Relaxed structures: YNbN2

The Y and Nb atoms of YNbN2 were arranged in different patterns on the sites that they share. All patterns used one cell of 16 atoms with 8 of these sites, and the atoms and the lattice relaxed.

YNbN2 (P63/mmc), relaxed in PBEsol (Quantum ESPRESSO):
{"group": "P6_3/mmc", "cell": {"a": 3.164, "c": 10.98}, "sites": [["N", "4f", "1/3", "2/3", 0.6331], ["Nb", "2c", "1/3", "2/3", 0.25], ["Y", "2a", 0, 0, 0]]}

YNbN2 (P-6m2), relaxed in r2SCAN (VASP):
{"group": "P-6m2", "cell": {"a": 3.213, "c": 22.055}, "sites": [["N", "2h", "1/3", "2/3", 0.2002], ["N", "2h", "1/3", "2/3", 0.3182], ["N", "2i", "2/3", "1/3", 0.0679], ["N", "2i", "2/3", "1/3", 0.43], ["Nb", "2g", 0, 0, 0.3785], ["Nb", "2i", "2/3", "1/3", 0.2589], ["Y", "1c", "1/3", "2/3", 0], ["Y", "1d", "1/3", "2/3", 0.5], ["Y", "2g", 0, 0, 0.133]]}

YNbN2 (P-6m2), relaxed in PBEsol (Quantum ESPRESSO):
{"group": "P-6m2", "cell": {"a": 3.187, "c": 21.897}, "sites": [["N", "2h", "1/3", "2/3", 0.201], ["N", "2h", "1/3", "2/3", 0.3179], ["N", "2i", "2/3", "1/3", 0.068], ["N", "2i", "2/3", "1/3", 0.4301], ["Nb", "2g", 0, 0, 0.3781], ["Nb", "2i", "2/3", "1/3", 0.2592], ["Y", "1c", "1/3", "2/3", 0], ["Y", "1d", "1/3", "2/3", 0.5], ["Y", "2g", 0, 0, 0.1328]]}

YNbN2 (P3m1), P3m1 order with 25% unlike pairs, relaxed in r2SCAN (VASP):
{"group": "P3m1", "cell": {"a": 3.216, "c": 11.001}, "sites": [["N", "1b", "1/3", "2/3", 0.599], ["N", "1b", "1/3", "2/3", 0.8767], ["N", "1c", "2/3", "1/3", 0.1415], ["N", "1c", "2/3", "1/3", 0.3783], ["Nb", "1a", 0, 0, 0.4998], ["Nb", "1b", "1/3", "2/3", 0.2585], ["Y", "1a", 0, 0, 0.0055], ["Y", "1c", "2/3", "1/3", 0.7408]]}

YNbN2 (P3m1), P3m1 order with 25% unlike pairs, relaxed in PBEsol (Quantum ESPRESSO):
{"group": "P3m1", "cell": {"a": 3.191, "c": 10.919}, "sites": [["N", "1b", "1/3", "2/3", 0.1425], ["N", "1b", "1/3", "2/3", 0.3773], ["N", "1c", "2/3", "1/3", 0.5995], ["N", "1c", "2/3", "1/3", 0.8766], ["Nb", "1a", 0, 0, 0.4986], ["Nb", "1c", "2/3", "1/3", 0.259], ["Y", "1a", 0, 0, 0.0056], ["Y", "1b", "1/3", "2/3", 0.7409]]}

YNbN2 (P3m1), P3m1 order with 12% unlike pairs, unstable to distortion according to a learned potential, relaxed in PBEsol (Quantum ESPRESSO):
{"group": "P3m1", "cell": {"a": 3.206, "c": 21.771}, "sites": [["N", "1b", "1/3", "2/3", 0.3225], ["N", "1b", "1/3", "2/3", 0.46], ["N", "1b", "1/3", "2/3", 0.8014], ["N", "1b", "1/3", "2/3", 0.9191], ["N", "1c", "2/3", "1/3", 0.0521], ["N", "1c", "2/3", "1/3", 0.1887], ["N", "1c", "2/3", "1/3", 0.5707], ["N", "1c", "2/3", "1/3", 0.6887], ["Nb", "1a", 0, 0, 0.512], ["Nb", "1a", 0, 0, 0.7432], ["Nb", "1b", "1/3", "2/3", 0.6275], ["Nb", "1c", "2/3", "1/3", 0.8607], ["Y", "1a", 0, 0, 0.255], ["Y", "1a", 0, 0, 0.9886], ["Y", "1b", "1/3", "2/3", 0.1219], ["Y", "1c", "2/3", "1/3", 0.3878]]}
